Relaxed structures from a DFT study of a free-standing (101) film of 8 cation layers cut from polar orthorhombic (Pca21) HfO2; polar axis c, with 1 × (F⁻ added on the positive face and H⁺ added on the negative face) per 36 Å² cell

They can include metastable forms, forms that only their symmetry keeps from distorting, and reference structures, such as a clean host or a free molecule. Many lattices were held, and may come from another functional. Learned potentials proposed many of the starting structures, and made any amorphous part.

A film (1 F, 1 H, 16 Hf and 32 O atoms), relaxed in r2SCAN+rVV10:
50
Lattice="5.0147 0 0 0 7.2581 0 0 0 28.6" pbc="T T F"
O 1.826 5.961 7.015
F 4.449 1.045 7.468
O 2.044 2.317 7.778
Hf 1.277 0.392 8.019
Hf 1.234 4.309 7.956
O 4.338 3.916 8.174
O 0.514 6.071 9.131
Hf 3.625 2.311 9.351
O 2.757 0.212 9.494
O 2.232 4.036 9.674
O 0.4 1.425 9.775
Hf 3.767 5.576 9.933
O 4.568 3.926 10.765
Hf 1.358 0.349 11.295
O 2.759 2.036 11.318
O 2.301 5.628 11.539
Hf 1.354 3.682 11.646
O 4.591 6.638 11.557
O 0.451 1.968 12.427
O 2.283 0.193 13.221
Hf 3.67 5.706 13.199
O 2.73 3.689 13.332
O 0.406 4.669 13.316
Hf 3.683 1.803 13.369
O 4.606 0.097 14.209
Hf 1.352 3.806 14.997
O 2.302 1.82 15.143
O 4.64 2.74 15.084
O 2.711 5.56 15.054
Hf 1.338 7.204 15.215
O 0.381 5.459 15.981
Hf 3.678 1.95 16.759
O 0.374 0.847 16.916
O 2.332 3.682 16.851
Hf 3.668 5.299 17.013
O 2.729 7.199 16.971
O 4.67 3.566 17.782
Hf 1.362 0.026 18.597
O 2.671 1.819 18.658
O 4.63 6.228 18.729
O 2.3 5.312 18.773
Hf 1.281 3.489 18.997
O 0.341 1.644 19.612
Hf 3.699 5.42 20.367
Hf 3.591 1.577 20.457
O 0.34 4.39 20.502
O 2.337 7.225 20.466
O 2.866 3.435 20.701
O 4.511 7.076 21.526
H 0.465 7.056 21.585

A film (1 F, 1 H, 16 Hf and 32 O atoms), relaxed in r2SCAN+rVV10:
50
Lattice="5.0147 0 0 0 7.2581 0 0 0 29.2" pbc="T T F"
F 0.442 0.389 7.003
O 2.625 5.712 8.351
O 2.289 2.13 8.481
Hf 1.469 0.189 8.631
Hf 1.403 4.042 8.569
O 4.562 3.479 8.745
O 0.389 5.869 9.375
Hf 3.692 2.235 10.127
O 0.4 1.165 10.211
O 2.803 0.198 10.296
O 2.221 3.903 10.332
Hf 3.697 5.534 10.341
O 4.573 3.893 11.309
Hf 1.363 0.305 11.94
O 2.723 2.037 12.032
O 2.292 5.594 12.12
O 4.644 6.524 12.074
Hf 1.326 3.689 12.287
O 0.385 1.934 12.957
Hf 3.679 5.691 13.744
O 2.297 0.163 13.843
O 0.391 4.632 13.944
Hf 3.671 1.791 14.003
O 2.724 3.687 13.969
O 4.642 0.067 14.769
Hf 1.369 3.802 15.628
O 4.664 2.71 15.7
O 2.736 5.553 15.659
O 2.312 1.8 15.766
Hf 1.349 7.179 15.827
O 0.403 5.448 16.606
Hf 3.695 1.935 17.38
O 0.381 0.822 17.529
O 2.352 3.669 17.47
Hf 3.68 5.29 17.623
O 2.741 7.185 17.59
O 4.688 3.552 18.395
Hf 1.375 0.01 19.212
O 2.682 1.805 19.275
O 4.644 6.212 19.346
O 2.313 5.297 19.389
Hf 1.295 3.476 19.616
O 0.352 1.629 20.226
Hf 3.712 5.406 20.982
Hf 3.604 1.561 21.073
O 0.354 4.375 21.121
O 2.35 7.209 21.083
O 2.88 3.42 21.317
O 4.526 7.062 22.14
H 0.48 7.042 22.197
